Relaxed structures from a DFT study of AlCl3 adsorbed on Al-terminated θ-CuAl2(001) precovered with 8.2 Cl per nm²

They can include metastable forms and reference structures, such as a clean host or a free molecule. Learned potentials proposed many of the starting structures, and made any amorphous part.

A slab (Al65Cl15Cu24), relaxed in rev-vdW-DF2 with the first 48 atoms held:
104
Lattice="12.0884 0 0 0 12.0884 0 0 0 27.5" pbc="T T F"
Al 3.979 0.957 6
Al 10.023 0.957 6
Al 0.957 2.065 6
Al 7.001 2.065 6
Al 5.088 3.979 6
Al 11.132 3.979 6
Al 2.065 5.088 6
Al 8.11 5.088 6
Al 3.979 7.001 6
Al 10.023 7.001 6
Al 0.957 8.11 6
Al 7.001 8.11 6
Al 5.088 10.023 6
Al 11.132 10.023 6
Al 2.065 11.132 6
Al 8.11 11.132 6
Cu 0 0 7.218
Cu 6.044 0 7.218
Cu 3.022 3.022 7.218
Cu 9.066 3.022 7.218
Cu 0 6.044 7.218
Cu 6.044 6.044 7.218
Cu 3.022 9.066 7.218
Cu 9.066 9.066 7.218
Al 2.065 0.957 8.435
Al 8.11 0.957 8.435
Al 5.088 2.065 8.435
Al 11.132 2.065 8.435
Al 0.957 3.979 8.435
Al 7.001 3.979 8.435
Al 3.979 5.088 8.435
Al 10.023 5.088 8.435
Al 2.065 7.001 8.435
Al 8.11 7.001 8.435
Al 5.088 8.11 8.435
Al 11.132 8.11 8.435
Al 0.957 10.023 8.435
Al 7.001 10.023 8.435
Al 3.979 11.132 8.435
Al 10.023 11.132 8.435
Cu 0 0 9.653
Cu 6.044 0 9.653
Cu 3.022 3.022 9.653
Cu 9.066 3.022 9.653
Cu 0 6.044 9.653
Cu 6.044 6.044 9.653
Cu 3.022 9.066 9.653
Cu 9.066 9.066 9.653
Al 3.904 0.861 10.722
Al 0.914 2.065 10.829
Al 8.106 5.134 10.823
Al 10.034 7.019 10.814
Al 0.958 8.108 10.816
Al 5.121 9.965 10.784
Al 11.15 10.029 10.808
Al 8.152 11.144 10.817
Al 10.041 0.995 10.929
Al 6.98 2.093 10.878
Al 5.064 4.019 10.949
Al 11.122 3.981 10.896
Al 2.075 5.095 10.899
Al 3.996 7.001 10.866
Al 7.039 8.1 10.895
Al 2.034 11.096 10.89
Cu 2.963 2.972 12.102
Cu 9.022 3.13 12.121
Cu 12.085 6.038 12.072
Cu 3.016 9.085 12.095
Cu 9.123 9.113 12.1
Cu 6.127 11.971 12.12
Cu 6.057 6.073 12.178
Cu 0.027 12.057 12.157
Al 4.992 1.901 12.946
Al 8.244 0.966 13.207
Al 10.06 5.187 13.271
Al 1.856 7.129 13.284
Al 8.162 7.101 13.253
Al 11.091 8.007 13.319
Al 0.945 9.937 13.279
Al 4.326 10.795 13.299
Al 1.695 1.272 13.428
Al 0.846 4.064 13.372
Al 10.246 10.97 13.361
Al 11.002 2.009 13.504
Al 7.338 4.37 13.549
Al 3.772 4.986 13.462
Al 4.579 7.608 13.568
Al 7.529 10.398 13.706
Cl 3.509 0.353 14.744
Cl 5.849 2.849 14.783
Cl 9.323 1.776 15.135
Cl 11.209 4.442 15.136
Cl 7.634 8.39 15.07
Cl 4.63 9.361 15.095
Cl 2.319 4.231 15.206
Cl 0.524 1.376 15.374
Cl 4.798 6.159 15.353
Cl 10.271 10.769 15.515
Cl 6.97 11.608 15.483
Cl 7.978 5.025 15.565
Cl 1.387 10.106 15.626
Cl 10.982 7.616 15.686
Al 1.16 7.835 15.679
Cl 1.877 7.196 17.558

A slab (Al65Cl15Cu24), relaxed in rev-vdW-DF2 with the first 48 atoms held:
104
Lattice="12.0884 0 0 0 12.0884 0 0 0 27.5" pbc="T T F"
Al 3.979 0.957 6
Al 10.023 0.957 6
Al 0.957 2.065 6
Al 7.001 2.065 6
Al 5.088 3.979 6
Al 11.132 3.979 6
Al 2.065 5.088 6
Al 8.11 5.088 6
Al 3.979 7.001 6
Al 10.023 7.001 6
Al 0.957 8.11 6
Al 7.001 8.11 6
Al 5.088 10.023 6
Al 11.132 10.023 6
Al 2.065 11.132 6
Al 8.11 11.132 6
Cu 0 0 7.218
Cu 6.044 0 7.218
Cu 3.022 3.022 7.218
Cu 9.066 3.022 7.218
Cu 0 6.044 7.218
Cu 6.044 6.044 7.218
Cu 3.022 9.066 7.218
Cu 9.066 9.066 7.218
Al 2.065 0.957 8.435
Al 8.11 0.957 8.435
Al 5.088 2.065 8.435
Al 11.132 2.065 8.435
Al 0.957 3.979 8.435
Al 7.001 3.979 8.435
Al 3.979 5.088 8.435
Al 10.023 5.088 8.435
Al 2.065 7.001 8.435
Al 8.11 7.001 8.435
Al 5.088 8.11 8.435
Al 11.132 8.11 8.435
Al 0.957 10.023 8.435
Al 7.001 10.023 8.435
Al 3.979 11.132 8.435
Al 10.023 11.132 8.435
Cu 0 0 9.653
Cu 6.044 0 9.653
Cu 3.022 3.022 9.653
Cu 9.066 3.022 9.653
Cu 0 6.044 9.653
Cu 6.044 6.044 9.653
Cu 3.022 9.066 9.653
Cu 9.066 9.066 9.653
Al 3.881 0.859 10.734
Al 0.898 2.079 10.82
Al 2.093 5.118 10.827
Al 8.119 5.104 10.84
Al 10.032 7.011 10.807
Al 0.961 8.115 10.814
Al 5.126 9.954 10.794
Al 11.148 10.021 10.808
Al 8.147 11.157 10.827
Al 10.025 0.983 10.887
Al 7.022 2.068 10.906
Al 5.091 4.002 10.906
Al 11.126 3.986 10.883
Al 4.006 6.999 10.872
Al 7.036 8.096 10.91
Al 2.022 11.086 10.912
Cu 0.025 6.061 12.05
Cu 2.93 3.038 12.11
Cu 3.019 9.067 12.1
Cu 9.132 9.1 12.09
Cu 0.001 12.038 12.146
Cu 6.075 11.991 12.096
Cu 9.062 3.058 12.162
Cu 6.079 6.049 12.18
Al 5.04 2.006 12.868
Al 10.091 5.169 13.191
Al 8.187 7.084 13.248
Al 1.785 1.216 13.3
Al 1.903 7.133 13.291
Al 11.092 8.001 13.306
Al 0.931 9.921 13.286
Al 4.257 10.848 13.263
Al 8.093 0.916 13.415
Al 3.944 5.039 13.44
Al 10.168 10.979 13.359
Al 1.177 4.357 13.479
Al 4.681 7.708 13.53
Al 7.416 10.263 13.545
Al 10.76 1.706 13.561
Al 7.386 4.364 13.552
Cl 3.445 0.383 14.751
Cl 5.847 2.883 14.787
Cl 11.396 4.381 14.963
Cl 7.623 8.398 15.063
Cl 4.654 9.474 15.088
Cl 0.443 1.454 15.156
Cl 9.275 1.857 15.318
Cl 2.52 4.139 15.328
Cl 4.822 6.292 15.347
Cl 7.053 11.675 15.315
Cl 10.286 10.758 15.514
Cl 8.049 5.049 15.557
Cl 1.383 10.101 15.636
Cl 10.98 7.568 15.664
Al 1.163 7.827 15.678
Cl 1.851 7.186 17.568

A slab (Al65Cl15Cu24), relaxed in rev-vdW-DF2 with the first 48 atoms held:
104
Lattice="12.0884 0 0 0 12.0884 0 0 0 27.5" pbc="T T F"
Al 3.979 0.957 6
Al 10.023 0.957 6
Al 0.957 2.065 6
Al 7.001 2.065 6
Al 5.088 3.979 6
Al 11.132 3.979 6
Al 2.065 5.088 6
Al 8.11 5.088 6
Al 3.979 7.001 6
Al 10.023 7.001 6
Al 0.957 8.11 6
Al 7.001 8.11 6
Al 5.088 10.023 6
Al 11.132 10.023 6
Al 2.065 11.132 6
Al 8.11 11.132 6
Cu 0 0 7.218
Cu 6.044 0 7.218
Cu 3.022 3.022 7.218
Cu 9.066 3.022 7.218
Cu 0 6.044 7.218
Cu 6.044 6.044 7.218
Cu 3.022 9.066 7.218
Cu 9.066 9.066 7.218
Al 2.065 0.957 8.435
Al 8.11 0.957 8.435
Al 5.088 2.065 8.435
Al 11.132 2.065 8.435
Al 0.957 3.979 8.435
Al 7.001 3.979 8.435
Al 3.979 5.088 8.435
Al 10.023 5.088 8.435
Al 2.065 7.001 8.435
Al 8.11 7.001 8.435
Al 5.088 8.11 8.435
Al 11.132 8.11 8.435
Al 0.957 10.023 8.435
Al 7.001 10.023 8.435
Al 3.979 11.132 8.435
Al 10.023 11.132 8.435
Cu 0 0 9.653
Cu 6.044 0 9.653
Cu 3.022 3.022 9.653
Cu 9.066 3.022 9.653
Cu 0 6.044 9.653
Cu 6.044 6.044 9.653
Cu 3.022 9.066 9.653
Cu 9.066 9.066 9.653
Al 11.172 3.93 10.731
Al 8.171 5.117 10.744
Al 11.167 9.977 10.689
Al 9.989 0.911 10.789
Al 3.962 0.954 10.756
Al 2.095 5.12 10.792
Al 0.949 8.08 10.845
Al 6.987 8.152 10.777
Al 2.075 11.154 10.797
Al 0.981 2.04 10.911
Al 7.027 2.047 10.941
Al 5.092 3.999 10.88
Al 4.02 7.035 10.945
Al 10.048 7 10.893
Al 5.071 10.042 10.907
Al 8.092 11.122 10.907
Cu 9.109 2.969 12.043
Cu 6.151 6.11 12.067
Cu 2.98 9.077 12.077
Cu 0.025 12.067 12.095
Cu 6.011 0.064 12.237
Cu 2.979 3.085 12.177
Cu 0.005 5.973 12.17
Cu 9.026 8.974 12.191
Al 7.354 4.261 13.219
Al 6.966 10.054 13.191
Al 10.466 10.613 13.222
Al 3.77 11.117 13.217
Al 10.478 4.555 13.294
Al 4.2 5.281 13.331
Al 11.127 7.992 13.324
Al 1.002 9.99 13.323
Al 1.86 0.986 13.422
Al 10.644 1.532 13.379
Al 4.466 1.645 13.409
Al 1.901 7.269 13.363
Al 1.584 4.57 13.549
Al 7.527 7.477 13.576
Al 4.881 8.367 13.551
Al 6.783 0.64 14.526
Cl 5.682 4.042 14.79
Cl 8.901 5.245 14.772
Cl 11.299 3.085 14.908
Cl 10.328 11.956 15.039
Cl 4.318 6.867 15.199
Cl 4.255 10.057 15.208
Cl 8.1 2.085 15.431
Cl 7.403 10.816 15.439
Cl 1.618 1.232 15.558
Cl 4.888 1.149 15.68
Cl 1.802 4.674 15.715
Cl 10.944 7.551 15.658
Cl 7.447 7.71 15.744
Cl 1.038 10.185 15.694
Al 1.128 7.904 15.763
Cl 1.753 7.53 17.744

A slab (Al65Cl15Cu24), relaxed in rev-vdW-DF2 with the first 48 atoms held:
104
Lattice="12.0884 0 0 0 12.0884 0 0 0 27.5" pbc="T T F"
Al 3.979 0.957 6
Al 10.023 0.957 6
Al 0.957 2.065 6
Al 7.001 2.065 6
Al 5.088 3.979 6
Al 11.132 3.979 6
Al 2.065 5.088 6
Al 8.11 5.088 6
Al 3.979 7.001 6
Al 10.023 7.001 6
Al 0.957 8.11 6
Al 7.001 8.11 6
Al 5.088 10.023 6
Al 11.132 10.023 6
Al 2.065 11.132 6
Al 8.11 11.132 6
Cu 0 0 7.218
Cu 6.044 0 7.218
Cu 3.022 3.022 7.218
Cu 9.066 3.022 7.218
Cu 0 6.044 7.218
Cu 6.044 6.044 7.218
Cu 3.022 9.066 7.218
Cu 9.066 9.066 7.218
Al 2.065 0.957 8.435
Al 8.11 0.957 8.435
Al 5.088 2.065 8.435
Al 11.132 2.065 8.435
Al 0.957 3.979 8.435
Al 7.001 3.979 8.435
Al 3.979 5.088 8.435
Al 10.023 5.088 8.435
Al 2.065 7.001 8.435
Al 8.11 7.001 8.435
Al 5.088 8.11 8.435
Al 11.132 8.11 8.435
Al 0.957 10.023 8.435
Al 7.001 10.023 8.435
Al 3.979 11.132 8.435
Al 10.023 11.132 8.435
Cu 0 0 9.653
Cu 6.044 0 9.653
Cu 3.022 3.022 9.653
Cu 9.066 3.022 9.653
Cu 0 6.044 9.653
Cu 6.044 6.044 9.653
Cu 3.022 9.066 9.653
Cu 9.066 9.066 9.653
Al 8.165 5.172 10.723
Al 3.982 0.913 10.817
Al 11.176 3.952 10.802
Al 3.945 6.987 10.816
Al 0.948 8.086 10.823
Al 6.986 8.161 10.794
Al 11.143 10.015 10.811
Al 2.056 11.113 10.808
Al 10.035 0.97 10.931
Al 0.977 2.03 10.912
Al 5.122 3.959 10.897
Al 2.053 5.046 10.916
Al 10.054 7.025 10.895
Al 5.073 10.028 10.867
Al 8.111 11.148 10.867
Al 7.034 2.045 10.966
Cu 3.084 2.905 12.124
Cu 9.134 3.096 12.097
Cu 12.053 5.995 12.132
Cu 5.96 6.16 12.132
Cu 2.999 9.026 12.059
Cu 9.121 9.061 12.135
Cu 0.005 12.045 12.107
Cu 6.038 12.069 12.158
Al 7.206 4.24 13.06
Al 3.931 11.037 13.197
Al 2.031 0.845 13.33
Al 3.837 5.059 13.258
Al 1.849 7.149 13.306
Al 7.783 7.338 13.302
Al 11.208 8.113 13.28
Al 1.065 10.055 13.318
Al 10.23 11.01 13.34
Al 8.296 1.043 13.43
Al 1.081 3.934 13.354
Al 4.77 1.682 13.535
Al 11.276 1.922 13.5
Al 10.511 4.661 13.524
Al 4.561 7.756 13.627
Al 7.466 10.497 13.583
Cl 8.514 5.634 14.745
Cl 6.176 3.235 14.787
Cl 4.657 9.75 14.966
Cl 2.569 4.338 15.126
Cl 7.591 8.707 15.136
Cl 0.81 1.353 15.226
Cl 9.607 1.956 15.185
Cl 7.219 11.971 15.324
Cl 4.064 1.053 15.541
Cl 11.452 4.57 15.541
Cl 4.909 6.549 15.47
Cl 10.409 10.914 15.493
Cl 10.924 7.766 15.606
Al 1.122 7.825 15.7
Cl 1.473 10.09 15.675
Cl 1.704 7.126 17.6

A slab (Al65Cl15Cu24), relaxed in rev-vdW-DF2 with the first 48 atoms held:
104
Lattice="12.0884 0 0 0 12.0884 0 0 0 27.5" pbc="T T F"
Al 3.979 0.957 6
Al 10.023 0.957 6
Al 0.957 2.065 6
Al 7.001 2.065 6
Al 5.088 3.979 6
Al 11.132 3.979 6
Al 2.065 5.088 6
Al 8.11 5.088 6
Al 3.979 7.001 6
Al 10.023 7.001 6
Al 0.957 8.11 6
Al 7.001 8.11 6
Al 5.088 10.023 6
Al 11.132 10.023 6
Al 2.065 11.132 6
Al 8.11 11.132 6
Cu 0 0 7.218
Cu 6.044 0 7.218
Cu 3.022 3.022 7.218
Cu 9.066 3.022 7.218
Cu 0 6.044 7.218
Cu 6.044 6.044 7.218
Cu 3.022 9.066 7.218
Cu 9.066 9.066 7.218
Al 2.065 0.957 8.435
Al 8.11 0.957 8.435
Al 5.088 2.065 8.435
Al 11.132 2.065 8.435
Al 0.957 3.979 8.435
Al 7.001 3.979 8.435
Al 3.979 5.088 8.435
Al 10.023 5.088 8.435
Al 2.065 7.001 8.435
Al 8.11 7.001 8.435
Al 5.088 8.11 8.435
Al 11.132 8.11 8.435
Al 0.957 10.023 8.435
Al 7.001 10.023 8.435
Al 3.979 11.132 8.435
Al 10.023 11.132 8.435
Cu 0 0 9.653
Cu 6.044 0 9.653
Cu 3.022 3.022 9.653
Cu 9.066 3.022 9.653
Cu 0 6.044 9.653
Cu 6.044 6.044 9.653
Cu 3.022 9.066 9.653
Cu 9.066 9.066 9.653
Al 8.161 5.144 10.721
Al 3.944 0.935 10.792
Al 11.185 3.934 10.79
Al 0.958 8.084 10.816
Al 7.011 8.144 10.803
Al 11.147 9.981 10.758
Al 2.065 11.115 10.812
Al 10.048 0.962 10.928
Al 0.981 2.014 10.92
Al 6.965 2.123 10.861
Al 5.078 4.017 10.942
Al 3.99 7.01 10.923
Al 10.039 7.013 10.872
Al 5.09 10.034 10.892
Al 8.111 11.149 10.903
Al 2.061 5.059 10.957
Cu 5.959 0.087 12.107
Cu 3.069 2.94 12.146
Cu 9.112 3.065 12.065
Cu 12.037 5.981 12.117
Cu 6.093 6.124 12.113
Cu 3.03 9.056 12.078
Cu 0 11.996 12.106
Cu 9.102 9.038 12.159
Al 7.314 4.305 13.149
Al 1.875 7.158 13.248
Al 2.017 0.847 13.306
Al 8.111 1.028 13.255
Al 3.942 5.199 13.329
Al 11.199 8.017 13.299
Al 1.094 9.989 13.336
Al 7.004 10.152 13.266
Al 3.917 11.067 13.289
Al 11.269 1.88 13.428
Al 1.081 3.979 13.438
Al 10.454 4.66 13.45
Al 4.977 8.237 13.443
Al 10.461 10.691 13.396
Al 7.688 7.513 13.513
Al 4.722 1.706 13.575
Cl 6.236 3.213 14.789
Cl 8.644 5.448 14.792
Cl 9.565 1.815 15.04
Cl 7.374 11.679 14.98
Cl 2.691 4.266 15.127
Cl 4.715 6.645 15.136
Cl 0.81 1.318 15.207
Cl 4.612 9.912 15.172
Cl 11.61 4.433 15.405
Cl 10.397 10.836 15.525
Cl 4.158 1.092 15.617
Cl 11.005 7.63 15.635
Cl 7.666 8.345 15.553
Al 1.194 7.77 15.676
Cl 1.455 10.035 15.705
Cl 1.841 7.026 17.54

A slab (Al65Cl15Cu24), relaxed in rev-vdW-DF2 with the first 48 atoms held:
104
Lattice="12.0884 0 0 0 12.0884 0 0 0 27.5" pbc="T T F"
Al 3.979 0.957 6
Al 10.023 0.957 6
Al 0.957 2.065 6
Al 7.001 2.065 6
Al 5.088 3.979 6
Al 11.132 3.979 6
Al 2.065 5.088 6
Al 8.11 5.088 6
Al 3.979 7.001 6
Al 10.023 7.001 6
Al 0.957 8.11 6
Al 7.001 8.11 6
Al 5.088 10.023 6
Al 11.132 10.023 6
Al 2.065 11.132 6
Al 8.11 11.132 6
Cu 0 0 7.218
Cu 6.044 0 7.218
Cu 3.022 3.022 7.218
Cu 9.066 3.022 7.218
Cu 0 6.044 7.218
Cu 6.044 6.044 7.218
Cu 3.022 9.066 7.218
Cu 9.066 9.066 7.218
Al 2.065 0.957 8.435
Al 8.11 0.957 8.435
Al 5.088 2.065 8.435
Al 11.132 2.065 8.435
Al 0.957 3.979 8.435
Al 7.001 3.979 8.435
Al 3.979 5.088 8.435
Al 10.023 5.088 8.435
Al 2.065 7.001 8.435
Al 8.11 7.001 8.435
Al 5.088 8.11 8.435
Al 11.132 8.11 8.435
Al 0.957 10.023 8.435
Al 7.001 10.023 8.435
Al 3.979 11.132 8.435
Al 10.023 11.132 8.435
Cu 0 0 9.653
Cu 6.044 0 9.653
Cu 3.022 3.022 9.653
Cu 9.066 3.022 9.653
Cu 0 6.044 9.653
Cu 6.044 6.044 9.653
Cu 3.022 9.066 9.653
Cu 9.066 9.066 9.653
Al 9.935 0.86 10.735
Al 11.219 3.89 10.705
Al 11.232 9.938 10.713
Al 6.967 2.137 10.794
Al 2.104 5.157 10.779
Al 9.929 6.914 10.754
Al 6.967 8.142 10.804
Al 2.11 11.196 10.768
Al 4.002 1.023 10.887
Al 1.018 2.031 10.877
Al 5.06 4.04 10.923
Al 8.013 5.028 10.946
Al 3.987 7.063 10.896
Al 1.031 8.046 10.91
Al 5.071 10.067 10.889
Al 8.062 11.085 10.906
Cu 6.104 0.138 12.12
Cu 9.023 3.006 12.073
Cu 2.94 3.187 12.133
Cu 0.055 5.991 12.084
Cu 2.948 9.206 12.131
Cu 0.073 12.066 12.119
Cu 6.078 6.148 12.18
Cu 8.964 9.034 12.219
Al 11.088 2.057 12.874
Al 10.064 5.069 12.881
Al 11.122 8.143 12.9
Al 10.085 11.109 12.946
Al 4.976 2.135 13.242
Al 3.954 5.237 13.227
Al 6.766 10.072 13.216
Al 2.283 1.114 13.294
Al 4.9 8.139 13.288
Al 4.128 11.202 13.276
Al 7.754 1.488 13.501
Al 2.08 7.236 13.51
Al 6.706 4.127 13.561
Al 1.272 4.452 13.577
Al 7.651 7.454 13.643
Al 1.465 10.643 13.567
Cl 11.931 2.674 14.821
Cl 9.328 5.935 14.79
Cl 0.236 8.184 14.815
Cl 9.064 12.046 14.77
Cl 3.662 1.762 15.182
Cl 5.098 4.853 15.223
Cl 3.636 7.943 15.242
Cl 5.456 10.887 15.18
Cl 7.729 2.866 15.384
Cl 1.617 5.167 15.624
Cl 1.333 11.14 15.671
Cl 6.973 7.794 15.835
Cl 9.936 9.445 16.704
Al 8.409 8.301 17.657
Cl 9.025 6.395 18.318
Cl 7.065 9.408 18.837

A slab (Al64Cl12Cu24), relaxed in rev-vdW-DF2 with the first 48 atoms held:
100
Lattice="12.0884 0 0 0 12.0884 0 0 0 27.5" pbc="T T F"
Al 3.979 0.957 6
Al 10.023 0.957 6
Al 0.957 2.065 6
Al 7.001 2.065 6
Al 5.088 3.979 6
Al 11.132 3.979 6
Al 2.065 5.088 6
Al 8.11 5.088 6
Al 3.979 7.001 6
Al 10.023 7.001 6
Al 0.957 8.11 6
Al 7.001 8.11 6
Al 5.088 10.023 6
Al 11.132 10.023 6
Al 2.065 11.132 6
Al 8.11 11.132 6
Cu 0 0 7.218
Cu 6.044 0 7.218
Cu 3.022 3.022 7.218
Cu 9.066 3.022 7.218
Cu 0 6.044 7.218
Cu 6.044 6.044 7.218
Cu 3.022 9.066 7.218
Cu 9.066 9.066 7.218
Al 2.065 0.957 8.435
Al 8.11 0.957 8.435
Al 5.088 2.065 8.435
Al 11.132 2.065 8.435
Al 0.957 3.979 8.435
Al 7.001 3.979 8.435
Al 3.979 5.088 8.435
Al 10.023 5.088 8.435
Al 2.065 7.001 8.435
Al 8.11 7.001 8.435
Al 5.088 8.11 8.435
Al 11.132 8.11 8.435
Al 0.957 10.023 8.435
Al 7.001 10.023 8.435
Al 3.979 11.132 8.435
Al 10.023 11.132 8.435
Cu 0 0 9.653
Cu 6.044 0 9.653
Cu 3.022 3.022 9.653
Cu 9.066 3.022 9.653
Cu 0 6.044 9.653
Cu 6.044 6.044 9.653
Cu 3.022 9.066 9.653
Cu 9.066 9.066 9.653
Al 3.902 0.874 10.749
Al 0.922 8.142 10.738
Al 0.904 2.087 10.801
Al 2.113 5.099 10.784
Al 4.044 7.011 10.841
Al 9.999 6.979 10.753
Al 5.127 9.969 10.8
Al 11.107 10.055 10.836
Al 8.13 11.169 10.814
Al 10.022 0.991 10.856
Al 7.044 2.055 10.932
Al 5.103 3.996 10.921
Al 11.122 3.975 10.909
Al 8.11 5.081 10.87
Al 7.022 8.1 10.923
Al 2.046 11.12 10.87
Cu 0.047 6.019 12.041
Cu 2.939 3.054 12.135
Cu 3.044 9.082 12.098
Cu 9.085 9.136 12.069
Cu 6.073 11.995 12.134
Cu 12.075 12.066 12.12
Cu 9.084 3.069 12.197
Cu 6.099 6.048 12.202
Al 5.058 2.025 12.871
Al 2.133 6.95 12.936
Al 11.076 8.004 13.106
Al 0.86 9.84 13.052
Al 1.779 1.218 13.257
Al 10.134 5.196 13.277
Al 8.236 7.106 13.26
Al 4.253 10.845 13.292
Al 10.156 11.004 13.386
Al 8.098 0.885 13.476
Al 10.721 1.673 13.524
Al 3.998 5.01 13.524
Al 7.407 10.235 13.547
Al 1.183 4.402 13.587
Al 7.389 4.357 13.559
Al 4.724 7.703 13.563
Cl 3.156 0.163 14.798
Cl 5.817 2.816 14.832
Cl 0.403 1.744 15.063
Cl 7.666 8.372 15.1
Cl 4.62 9.466 15.133
Cl 11.413 4.777 15.152
Cl 9.316 1.843 15.365
Cl 2.553 4.182 15.409
Cl 4.861 6.302 15.405
Cl 7.166 11.603 15.375
Cl 10.715 10.511 15.463
Cl 8.028 5.004 15.573
